Relaxed structures: amorphous SiO2/HfO2 with an oxide layer of 50% Na and 50% W

Each slab has the added oxide between SiO2 below and HfO2 above. Learned potentials melted, quenched and relaxed it. DFT then relaxed only its middle, for up to 12 steps.

A slab (Hf24Na4O110Si24W4), relaxed in r2SCAN:
166
Lattice="10.5 0 0 0 10.5 0 0 0 30" pbc="T T F"
O 6.931 1.698 5.488
O 6.355 4.455 5.718
O 7.755 9.486 5.712
O 8.863 3.273 5.837
O 6.727 7.056 5.987
Si 7.271 3.165 6.132
O 9.401 7.14 6.075
Si 6.895 0.259 6.29
O 0.881 2.665 6.325
O 5.298 10.439 6.292
O 4.234 6.1 6.402
Si 8.002 7.991 6.374
Si 5.842 5.8 6.533
O 1.516 6.285 6.541
O 3.029 1.208 6.91
O 3.01 3.944 6.933
Si 10.006 3.238 6.974
Si 2.876 5.554 7.126
Si 10.464 6.344 7.081
Si 2.219 2.569 7.244
O 10.113 4.796 7.42
Si 4.367 0.51 7.496
O 7.133 3.147 7.745
O 7.339 0.576 7.848
O 8.03 8.326 7.959
O 6.109 5.636 8.12
O 9.803 2.257 8.293
O 5.075 1.674 8.398
O 10.271 7.116 8.505
O 4.183 9.731 8.458
Si 6.678 1.872 8.615
O 2.779 5.827 8.726
O 1.797 2.549 8.824
Si 8.895 7.682 9.164
Si 0.382 2.232 9.517
Si 6.398 6.447 9.497
O 5.753 7.939 9.466
O 7.999 6.467 9.721
Si 4.4 8.784 9.765
O 7.031 2.24 10.13
O 3.274 7.704 10.238
Si 2.649 6.201 10.258
O 0.604 0.881 10.387
O 9.139 8.692 10.411
O 10.402 3.419 10.497
O 5.87 5.717 10.806
O 1.172 6.298 10.915
O 3.422 4.975 11.026
O 4.477 9.747 11.061
Si 6.947 2.621 11.706
Si 4.856 4.983 11.798
Si 0.849 0.644 12.001
Si 9.256 8.81 12.044
Si 9.99 3.349 12.056
O 5.645 3.563 12.074
O 8.356 3.287 12.206
O 2.407 0.221 12.354
O 6.893 1.207 12.437
Si 0.537 6.226 12.414
O 10.352 9.944 12.418
Si 3.763 9.777 12.53
O 9.886 7.379 12.575
O 0.313 2.061 12.656
O 10.386 4.765 12.726
O 7.799 9.246 12.7
O 4.502 5.887 13.093
O 3.353 8.321 13.103
Si 6.801 10.404 13.363
O 1.788 6.306 13.455
O 5.099 10.177 13.453
Si 3.331 6.829 13.772
O 7.031 0.215 14.91
Na 8.221 3.984 14.985
O 2.981 0.176 15.237
O 9.186 1.726 15.322
O 3.423 6.682 15.35
O 4.853 2.161 15.533
Na 1.678 4.747 15.47
O 5.763 4.944 15.732
O 1.449 2.388 15.813
Hf 5.043 10.437 15.817
O 9.864 5.212 15.91
O 5.242 8.529 15.942
O 7.583 6.796 16.489
Na 2.054 8.302 16.461
O 7.12 2.802 16.631
W 2.14 1.032 16.654
W 8.221 1.189 16.653
W 5.293 3.454 16.666
Hf 5.006 6.705 16.814
O 3.531 4.077 16.865
O 0.028 7.715 16.943
W 9.226 6.427 17.057
O 0.872 10.366 17.078
O 8.778 9.967 17.189
O 6.474 0.345 17.305
O 3.776 0.06 17.516
O 9.073 1.917 18.132
O 3.475 7.226 18.072
Na 0.174 3.627 18.23
O 2.198 2.116 18.324
O 5.268 5.208 18.346
O 5.051 2.644 18.432
O 5.762 7.841 18.51
O 9.291 5.402 18.577
O 8.711 7.808 18.615
Hf 7.228 9.295 18.562
Hf 10.394 9.143 18.701
O 1.727 5.156 18.902
Hf 3.479 4.152 18.97
O 1.854 8.705 18.993
Hf 3.963 9.149 19.02
O 5.758 10.156 19.653
O 8.574 10.102 19.764
O 0.371 0.247 19.872
Hf 2.126 6.83 19.937
Hf 5.292 1.507 20.136
Hf 5.557 6.428 20.14
O 3.466 0.243 20.246
Hf 1.891 1.427 20.222
Hf 9.052 1.483 20.175
Hf 8.674 6.556 20.248
O 7.15 5.323 20.401
O 3.748 5.495 20.432
O 0.12 7.586 20.433
O 7.171 2.225 20.54
O 0.171 2.704 20.621
O 3.607 2.793 20.606
O 7.167 7.886 20.65
O 3.824 7.966 20.659
O 1.928 1.489 22.293
O 5.431 1.489 22.292
O 8.926 1.483 22.29
O 1.922 6.737 22.29
O 5.429 6.74 22.288
O 8.931 6.733 22.288
O 1.929 4.014 22.481
O 5.428 4.015 22.479
O 8.928 4.009 22.484
O 1.928 9.264 22.482
O 5.428 9.266 22.479
O 8.93 9.26 22.481
Hf 0.178 2.895 22.773
Hf 3.678 2.898 22.773
Hf 7.177 2.896 22.774
Hf 0.178 8.144 22.774
Hf 3.677 8.149 22.771
Hf 7.177 8.147 22.769
Hf 1.929 0.231 23.874
Hf 5.429 0.232 23.873
Hf 8.928 0.229 23.873
Hf 1.928 5.481 23.872
Hf 5.428 5.482 23.869
Hf 8.928 5.481 23.873
O 0.176 1.521 24.245
O 3.678 1.523 24.244
O 7.179 1.523 24.248
O 0.175 6.771 24.249
O 3.676 6.773 24.24
O 7.178 6.774 24.241
O 0.179 4.33 24.299
O 3.679 4.332 24.299
O 7.175 4.333 24.299
O 0.179 9.58 24.301
O 3.679 9.581 24.3
O 7.177 9.581 24.296

A slab (Hf24Na4O110Si24W4), relaxed in r2SCAN:
166
Lattice="10.5 0 0 0 10.5 0 0 0 30" pbc="T T F"
O 0.493 5.216 5.392
O 2.573 7.153 5.58
O 10.473 7.84 5.835
O 10.097 2.412 5.995
Si 1.056 6.641 6.017
O 5.292 7.533 6.099
O 3.752 9.564 6.132
O 7.954 8.522 6.245
Si 0.107 3.94 6.384
Si 3.743 7.962 6.432
O 7.368 5.939 6.46
O 5.491 1.182 6.598
Si 6.806 7.455 6.715
O 10.063 10.273 6.722
Si 9.496 8.738 6.787
O 2.925 1.389 6.871
Si 4.159 0.345 7.024
O 8.011 1.134 7.132
Si 9.605 1.288 7.104
O 1.523 3.655 7.088
O 6.892 3.44 7.252
O 9.396 4.462 7.322
Si 6.64 1.864 7.529
Si 7.82 4.749 7.485
O 1.114 6.364 7.609
Si 2.595 2.684 7.761
O 3.295 7.754 7.996
O 3.906 3.559 8.081
O 6.683 7.696 8.327
O 9.544 8.254 8.348
O 5.128 5.672 8.549
O 10.08 1.79 8.598
O 4.412 10.347 8.56
Si 2.109 6.927 8.741
O 7.615 5.301 9.003
O 6.284 1.548 9.095
O 2.072 2.208 9.198
Si 4.027 4.717 9.201
Si 6.416 6.373 9.211
O 2.725 5.623 9.478
Si 5.381 0.38 9.74
Si 0.669 1.377 9.708
Si 10.396 8.672 9.691
O 1.276 7.823 9.773
O 0.478 10.225 9.783
O 6.459 9.895 10.451
O 4.509 4.107 10.617
O 6.696 6.97 10.698
O 9.34 8.152 10.801
O 4.406 0.891 10.921
O 0.158 1.936 11.15
Si 8.058 7.425 11.517
O 8.469 3.395 11.685
O 8.399 0.678 11.784
Si 7.18 10.114 11.906
Si 9.284 2.025 12.038
Si 4.871 4.117 12.201
O 1.311 5.711 12.23
O 8.562 6.069 12.234
O 6.303 4.803 12.388
Si 4.723 1.08 12.495
O 7.568 8.655 12.479
Si 7.886 4.636 12.597
O 5.028 2.616 12.778
O 6.027 0.191 12.905
O 3.74 4.858 13.055
O 3.509 0.484 13.356
O 9.636 2.116 13.625
W 1.921 4.974 13.646
O 2.196 2.915 13.849
Na 4.315 8.766 13.923
O 8.195 4.235 14.135
O 0.268 4.415 14.336
Si 9.523 3.423 14.609
O 2.049 9.371 14.616
W 2.405 1.343 14.736
O 2.256 6.241 14.86
O 5.457 7.133 14.97
O 0.02 7.493 15.219
O 0.902 1.036 15.534
W 1.585 8.063 15.73
O 3.503 1.747 15.999
O 9.476 3.04 16.174
O 3.402 7.788 16.5
W 5.175 7.254 16.7
Na 9.589 0.542 16.942
Na 9.061 7.068 17.061
O 6.419 8.519 17.069
Na 3.873 3.742 17.158
O 5.522 5.537 17.23
O 1.025 8.889 17.207
O 0.542 5.019 17.31
Si 9.708 4.112 17.445
O 8.405 5.017 17.611
O 10.129 3.157 18.76
O 4.854 7.504 18.785
O 7.681 0.059 18.892
O 5.128 3.322 18.945
O 5.147 0.049 19.046
O 2.381 0.072 19.026
O 10.404 0.1 19.009
O 2.291 3.51 18.955
Hf 6.662 5.03 19.021
O 2.305 7.036 18.982
O 7.592 3.224 19.054
O 7.437 6.998 19.074
O 10.292 7.11 19.075
Hf 1.207 5.4 19.266
Hf 1.204 8.809 19.341
Hf 6.441 8.832 19.259
Hf 1.288 1.735 19.427
Hf 6.433 1.647 19.481
Hf 3.822 3.568 20.499
Hf 3.835 7.043 20.463
Hf 8.934 6.981 20.525
Hf 3.8 10.494 20.539
Hf 9.063 10.474 20.521
Hf 9.01 3.401 20.567
O 7.968 5.144 20.661
O 2.726 5.285 20.714
O 5.266 5.308 20.719
O 7.933 8.788 20.723
O 2.714 1.8 20.831
O 2.688 8.762 20.768
O 7.914 1.657 20.928
O 10.482 5.128 20.874
O 5.201 1.759 21.038
O 10.498 1.813 20.983
O 5.238 8.759 20.979
O 10.47 8.835 20.985
O 4.09 0.01 22.643
O 9.341 0.007 22.639
O 4.09 3.514 22.645
O 9.342 3.508 22.635
O 4.09 7.01 22.646
O 9.339 7.008 22.636
O 1.37 0.007 22.843
O 6.62 0.006 22.829
O 1.371 3.505 22.839
O 6.621 3.506 22.831
O 1.371 7.008 22.841
O 6.617 7.004 22.837
Hf 0.258 1.756 23.124
Hf 5.505 1.756 23.12
Hf 0.258 5.256 23.121
Hf 5.503 5.254 23.128
Hf 0.257 8.756 23.124
Hf 5.505 8.756 23.123
Hf 2.844 0.006 24.231
Hf 8.091 0.004 24.221
Hf 2.843 3.506 24.232
Hf 8.093 3.504 24.22
Hf 2.843 7.007 24.233
Hf 8.094 7.003 24.222
O 4.14 1.76 24.597
O 6.947 1.754 24.644
O 9.389 1.759 24.595
O 4.14 5.257 24.607
O 6.948 5.252 24.65
O 9.389 5.254 24.592
O 4.142 8.759 24.601
O 6.949 8.757 24.645
O 9.39 8.753 24.595
O 1.698 1.757 24.656
O 1.697 5.257 24.652
O 1.699 8.757 24.655

A slab (Hf24Na4O110Si24W4), relaxed in r2SCAN:
166
Lattice="10.5 0 0 0 10.5 0 0 0 29" pbc="T T F"
O 1.396 0.926 5.124
O 4.021 1.155 5.166
O 2.792 8.955 5.171
O 6.609 2.054 5.32
O 0.823 3.657 5.43
Si 2.76 0.124 5.585
O 9.337 1.757 5.572
O 4.261 6.503 5.621
O 4.731 3.863 5.694
Si 0.438 2.083 5.814
Si 5.057 2.26 5.852
O 1.676 6.366 6.019
Si 2.963 7.455 6.002
O 9.622 5.495 6.231
Si 7.914 2.068 6.325
Si 0.707 5.04 6.368
Si 5.08 5.308 6.42
O 6.716 5.609 6.432
O 8.079 3.522 7.029
Si 8.201 5.135 7.001
O 2.84 0.066 7.204
O 0.707 1.94 7.396
O 7.493 1.018 7.515
O 5.08 1.998 7.465
O 3.342 8.028 7.479
O 5.368 9.921 7.779
O 1.086 4.467 7.88
O 4.499 5.243 7.949
Si 3.788 9.513 7.972
Si 6.01 0.874 8.194
O 8.447 5.785 8.458
Si 0.792 3.009 8.599
O 0.39 6.623 9.13
O 9.046 8.49 9.093
O 9.782 3.095 9.22
Si 9.303 6.867 9.332
O 3.384 9.448 9.549
Si 4.354 5.408 9.559
O 3 6.253 9.609
O 6.05 1.011 9.798
O 1.795 2.757 9.795
O 0.785 9.796 9.81
O 9.131 0.661 10.051
Si 9.71 9.649 10.08
Si 1.55 6.389 10.239
O 5.614 6.089 10.349
Si 9.232 2.229 10.47
O 4.063 4.09 10.457
Si 2.144 9.35 10.627
O 7.739 2.674 10.905
O 9.042 6.607 10.924
O 1.201 5.033 11.133
O 1.693 7.766 11.086
Si 6.467 1.666 11.234
Si 1.296 3.398 11.22
O 10.401 2.611 11.6
O 9.367 9.089 11.582
O 6.94 7.799 11.822
O 5.134 2.315 11.883
Si 4.006 3.439 11.949
Si 6.132 6.364 11.883
O 2.481 10.13 11.933
Si 8.541 7.756 11.978
O 2.465 2.901 12.215
O 6.953 0.682 12.4
O 7.161 5.195 12.426
Na 4.42 9.235 12.799
O 4.915 6.758 12.869
Na 0.717 7.974 13.136
Na 1.128 1.044 13.164
O 4.204 4.409 13.213
O 9.344 0.645 13.524
O 8.962 7.458 13.505
Si 7.913 4.504 13.74
O 7.271 3.009 13.83
O 2.735 7.525 13.882
O 9.543 4.245 13.979
W 7.843 1.196 14.132
W 3.59 6.022 14.15
O 1.081 9.685 14.381
O 1.929 5.07 14.589
O 7.627 5.639 14.884
O 6.735 10.457 14.907
Si 8.721 6.854 15.025
O 4.005 9.718 15.002
O 0.901 2.737 15.427
O 10.207 6.308 15.399
W 0.351 4.498 15.471
O 4.394 6.229 15.65
W 2.256 9.454 15.635
O 8.509 1.74 15.768
O 8.258 7.896 16.118
O 1.863 7.959 16.417
Hf 5.36 10.415 16.389
O 1.807 0.385 16.654
O 4.22 1.552 16.656
O 9.369 4.179 16.865
O 1.215 4.64 17.157
Hf 1.843 2.338 17.275
O 6.639 1.194 17.573
Hf 8.416 2.451 17.608
O 3.945 9.364 17.613
O 6.534 9.191 17.721
O 6.787 3.695 17.819
O 3.343 3.548 17.948
O 10.035 9.576 17.991
Hf 5.11 2.583 18.142
Hf 8.622 8.108 18.085
O 10.471 2.256 18.183
O 5.084 5.667 18.291
Hf 5.042 7.683 18.346
Na 1.227 7.78 18.439
O 9.848 6.599 18.568
Hf 10.309 4.716 18.787
O 7.048 6.961 18.879
O 2.019 1.267 19.075
O 3.211 7.03 19.052
Hf 0 0.379 19.337
O 8.508 1.179 19.304
Hf 3.352 5.094 19.344
Hf 6.769 5.071 19.334
Hf 3.3 10.277 19.398
Hf 6.836 10.495 19.374
O 4.96 1.083 19.484
O 8.581 4.054 19.653
O 1.508 4.285 19.798
O 5.075 3.892 19.907
O 5.081 8.998 19.91
O 8.307 9.139 19.873
O 1.535 9.399 19.888
O 3.296 5.172 21.499
O 6.79 5.174 21.499
O 10.292 5.174 21.498
O 3.298 10.423 21.5
O 6.787 10.424 21.501
O 10.288 10.423 21.498
O 3.294 2.642 21.689
O 6.796 2.644 21.691
O 10.292 2.643 21.687
O 3.292 7.894 21.699
O 6.786 7.893 21.7
O 10.288 7.894 21.702
Hf 1.544 3.757 21.976
Hf 5.044 3.76 21.976
Hf 8.543 3.758 21.978
Hf 1.54 9.005 21.983
Hf 5.04 9.01 21.988
Hf 8.536 9.007 21.985
Hf 3.292 1.171 23.083
Hf 6.792 1.172 23.085
Hf 10.29 1.171 23.081
Hf 3.29 6.418 23.088
Hf 6.787 6.418 23.089
Hf 10.289 6.417 23.088
O 1.541 2.313 23.501
O 5.043 2.318 23.503
O 8.545 2.316 23.507
O 1.54 5.118 23.454
O 5.041 5.12 23.458
O 8.54 5.12 23.456
O 1.54 7.561 23.51
O 5.037 7.565 23.517
O 8.536 7.562 23.512
O 1.54 10.371 23.455
O 5.04 10.375 23.464
O 8.537 10.372 23.457

A slab (Hf24Na4O110Si24W4), relaxed in r2SCAN:
166
Lattice="10.5 0 0 0 10.5 0 0 0 29" pbc="T T F"
O 1.267 0.123 5.057
O 2.345 2.781 5.229
O 0.49 7.967 5.162
O 6.557 0.323 5.252
O 9.202 10.196 5.298
O 3.813 0.568 5.369
O 9.549 5.747 5.55
Si 0.176 9.542 5.63
Si 2.338 1.19 5.687
O 1.743 5.409 5.715
O 5.148 8.707 5.658
O 7.135 4.186 5.875
O 4.388 4.452 5.942
Si 0.481 6.482 5.948
Si 5.132 10.328 5.915
O 7.004 6.656 5.971
Si 2.765 4.144 6.085
Si 7.849 10.387 6.183
Si 8.097 5.47 6.251
Si 6.256 7.944 6.59
Si 5.749 4.013 6.766
O 7.51 8.94 6.854
O 0.181 9.492 7.244
O 1.971 1.234 7.27
O 5.652 2.505 7.32
O 7.8 0.941 7.444
O 5.297 0.058 7.54
O 0.517 6.892 7.522
O 2.685 3.723 7.655
O 8.501 5.274 7.826
O 5.387 7.601 7.92
Si 6.307 1.23 8.092
O 5.978 4.854 8.156
Si 0.326 8.301 8.312
Si 2.272 2.344 8.4
Si 7.346 5.193 8.945
O 1.674 8.727 9.125
O 0.886 2.743 9.197
O 9.572 8.294 9.326
O 3.23 1.718 9.515
Si 5.779 7.549 9.522
O 6.448 1.112 9.683
O 7.108 6.612 9.681
O 7.769 3.999 9.921
O 6.052 9.029 10.093
O 4.691 6.901 10.574
Si 0.807 3.288 10.711
O 1.023 4.932 10.706
Si 1.789 9.142 10.686
Si 9.422 8.982 10.79
Si 6.666 10.388 10.755
O 8.299 10.131 10.885
O 2.899 10.27 11.061
Si 3.225 1.5 11.197
O 0.334 9.697 11.174
O 4.627 2.412 11.329
O 9.816 2.969 11.321
Si 8.409 3.776 11.374
O 1.994 7.65 11.367
O 1.905 2.462 11.611
Si 1.634 6.082 11.709
O 9.125 7.794 11.829
O 5.576 4.797 11.955
O 8.683 5.202 12.037
Si 4.56 6.054 11.975
O 3.056 5.442 12.101
O 6.133 0.202 12.211
O 7.296 2.893 12.197
Si 5.652 3.204 12.275
Na 4.419 9.139 12.581
Si 9.396 6.47 12.707
O 0.505 6.199 12.882
O 3.495 0.965 13.04
Na 8.166 0.828 13.087
O 4.764 6.999 13.279
O 5.207 2.889 13.813
O 8.752 6.721 14.122
W 4.733 1.063 14.373
Na 2.422 3.223 14.365
O 5.249 9.842 14.653
O 3.576 5.056 14.78
O 0.325 2.623 15.003
O 0.742 10.269 14.974
O 6.577 1.334 15.219
O 6.372 6.01 15.194
W 4.551 6.397 15.22
O 8.531 4.492 15.698
O 3.55 7.849 15.681
O 3.756 1.361 15.806
O 7.683 8.301 15.839
O 8.816 0.751 15.926
W 0.183 1.098 15.937
W 8.139 6.514 15.928
Na 1.106 8.145 15.978
Hf 7.847 2.7 16.203
Hf 6.774 10.008 16.29
O 9.94 6.458 16.441
O 1.865 4.087 16.831
Hf 10.493 4.498 16.919
O 4.555 6.071 17.119
O 1.292 1.21 17.32
O 9.474 2.74 17.461
O 5.031 9.732 17.46
O 6.663 2.969 17.596
O 7.494 6.264 17.596
O 2.08 6.568 17.795
O 2.365 9.573 17.784
Hf 3.552 7.977 17.952
O 7.543 10.093 18.031
Hf 3.576 0.842 18.121
O 4.025 2.793 18.222
Hf 3.325 4.664 18.167
O 10.335 4.814 18.851
O 10.467 8.232 19.141
O 5.162 7.803 19.161
O 5.21 0.899 19.426
Hf 5.925 2.859 19.445
O 5.128 4.789 19.386
Hf 6.574 6.228 19.431
Hf 6.253 9.572 19.386
Hf 1.018 9.915 19.427
Hf 0.933 6.546 19.462
O 10.312 1.011 19.621
Hf 9.411 2.683 19.552
O 2.563 0.791 19.816
O 7.738 1.67 19.845
O 7.695 4.477 19.9
O 2.395 4.896 19.856
O 7.535 8.039 19.947
O 2.467 8.081 19.877
O 1.178 2.875 21.522
O 6.424 2.881 21.527
O 1.169 6.379 21.526
O 6.421 6.375 21.512
O 1.171 9.869 21.528
O 6.424 9.87 21.521
O 3.702 2.873 21.721
O 8.951 2.877 21.715
O 3.696 6.375 21.714
O 8.949 6.377 21.725
O 3.699 9.873 21.715
O 8.95 9.878 21.728
Hf 2.587 1.123 22.007
Hf 7.838 1.127 22.011
Hf 2.586 4.624 22.005
Hf 7.835 4.627 22.006
Hf 2.581 8.124 22.009
Hf 7.837 8.126 22.006
Hf 5.17 2.874 23.11
Hf 10.421 2.877 23.105
Hf 5.172 6.374 23.097
Hf 10.42 6.376 23.113
Hf 5.17 9.871 23.103
Hf 10.422 9.875 23.115
O 1.215 1.126 23.478
O 4.024 1.122 23.534
O 6.463 1.124 23.479
O 9.275 1.133 23.539
O 1.215 4.628 23.477
O 4.024 4.625 23.531
O 6.464 4.631 23.478
O 9.273 4.625 23.535
O 1.214 8.127 23.487
O 4.023 8.124 23.53
O 6.463 8.121 23.474
O 9.272 8.127 23.54

A slab (Hf24Na4O110Si24W4), relaxed in r2SCAN:
166
Lattice="10.5 0 0 0 10.5 0 0 0 30" pbc="T T F"
O 7.506 3.908 5.375
O 5.923 6.235 5.565
O 10.264 2.8 5.653
Si 6.281 4.722 6.137
Si 8.931 3.667 6.162
O 4.933 3.802 6.208
O 3.517 6.931 6.194
O 5.306 8.948 6.207
O 1.143 0.468 6.283
O 2.437 2.69 6.289
Si 5.055 7.336 6.431
O 4.754 1.205 6.501
O 9.44 5.187 6.471
Si 0.943 2.064 6.568
O 1.452 8.335 6.689
Si 3.985 2.627 6.838
O 1.377 5.684 7.014
Si 2.263 7.018 7.197
Si 4.836 10.209 7.166
Si 1.723 9.815 7.268
O 8.547 2.899 7.544
O 6.855 5.044 7.626
O 3.308 9.922 7.593
Si 10.419 5.594 7.693
O 5.298 7.05 8.018
O 0.447 2.175 8.138
O 3.798 2.827 8.442
O 10.167 6.987 8.469
O 5.816 10.239 8.471
Si 6.586 6.3 8.61
Si 9.658 3 8.723
O 7.691 7.498 8.675
O 1.031 9.946 8.69
O 2.628 7.058 8.778
O 10.247 4.505 8.875
Si 9.065 7.556 9.515
Si 5.981 0.307 9.979
O 5.592 1.884 10.028
Si 4.164 2.662 10.012
O 9.603 8.961 10.045
O 8.857 2.695 10.074
O 6.542 5.617 10.056
Si 0.623 9.504 10.147
Si 2.638 7.116 10.39
O 7.479 0.112 10.607
O 4.241 4.117 10.731
O 1.553 8.305 10.806
O 3.088 1.798 10.895
O 8.8 6.744 10.908
O 4.149 7.428 10.9
O 0.604 0.372 10.96
O 5.005 10.013 11.005
O 2.216 5.717 11.161
Si 7.451 5.925 11.354
Si 8.67 3.096 11.653
O 8.095 4.57 11.921
Si 3.331 4.74 11.951
Si 7.778 0.478 12.18
O 10.15 2.674 12.191
Si 0.133 1.125 12.303
O 7.584 2.092 12.312
O 6.484 6.836 12.278
Si 4.878 7.155 12.353
Si 2.926 1.824 12.549
Si 5.047 10.072 12.637
O 9.304 0.236 12.728
O 2.867 3.446 12.823
O 4.131 5.815 12.88
Na 10.443 7.207 12.922
O 4.087 0.799 13.091
O 1.521 1.2 13.133
O 6.611 10.305 13.064
O 4.667 8.563 13.181
O 0.551 5.444 14.2
O 5.346 3.643 14.407
O 9.099 8.276 14.449
O 8.838 3.758 14.479
Na 7.176 2.311 14.83
W 9.929 4.784 15.368
O 5.677 6.211 15.42
O 5.878 0.727 15.662
O 3.252 1.6 15.792
W 5.361 4.552 15.89
Na 5.304 8.248 15.96
O 9.075 6.244 16.114
W 8.969 8.164 16.193
Na 1.192 1.364 16.639
O 0.224 3.779 16.608
O 7.393 8.927 16.586
W 4.507 0.832 16.724
O 6.856 3.819 16.705
O 3.738 4.376 16.66
O 10.38 9.166 16.66
O 3.774 9.632 16.795
O 4.76 2.195 18.046
O 8.917 7.797 18.317
O 1.817 2.615 18.477
O 8.926 2.603 18.479
O 1.864 7.914 18.512
O 5.34 7.858 18.454
O 5.454 10.394 18.497
O 5.404 4.924 18.622
O 1.805 5.131 18.582
O 8.923 5.114 18.552
O 8.846 10.312 18.645
O 1.797 10.438 18.552
Hf 3.473 3.891 18.721
Hf 7.294 3.914 18.729
Hf 0.128 3.81 18.848
Hf 3.558 9.015 18.827
Hf 7.112 9.077 18.824
Hf 0.155 9.119 18.856
Hf 8.828 1.242 20.03
O 6.945 2.37 20.006
Hf 5.363 6.442 20.007
Hf 1.858 6.501 20.047
Hf 8.892 6.481 20.043
Hf 5.276 1.229 20.056
Hf 1.848 1.28 20.069
O 7.153 7.618 20.216
O 0.1 2.379 20.323
O 3.623 2.422 20.274
O 3.632 7.586 20.294
O 0.08 7.65 20.278
O 3.591 5.102 20.449
O 3.616 10.331 20.448
O 0.095 5.104 20.501
O 7.172 5.104 20.473
O 7.057 10.35 20.501
O 0.112 10.367 20.509
O 1.853 0.997 22.17
O 5.354 1.001 22.17
O 8.854 0.996 22.171
O 1.852 6.245 22.154
O 5.349 6.249 22.153
O 8.856 6.245 22.157
O 1.853 3.715 22.354
O 5.354 3.72 22.357
O 8.857 3.715 22.352
O 1.852 8.97 22.361
O 5.354 8.973 22.364
O 8.852 8.97 22.361
Hf 0.105 4.832 22.636
Hf 3.603 4.831 22.635
Hf 7.106 4.831 22.633
Hf 0.103 10.084 22.652
Hf 3.603 10.084 22.652
Hf 7.104 10.085 22.654
Hf 1.852 7.491 23.743
Hf 5.352 7.492 23.743
Hf 8.853 7.493 23.744
Hf 1.853 2.247 23.752
Hf 5.355 2.249 23.752
Hf 8.855 2.249 23.751
O 3.604 0.95 24.127
O 0.106 0.95 24.128
O 7.104 0.952 24.129
O 0.106 6.196 24.112
O 3.601 6.194 24.111
O 7.101 6.197 24.107
O 0.103 3.394 24.17
O 3.602 3.392 24.168
O 7.107 3.394 24.166
O 0.101 8.637 24.174
O 3.601 8.636 24.172
O 7.104 8.637 24.176
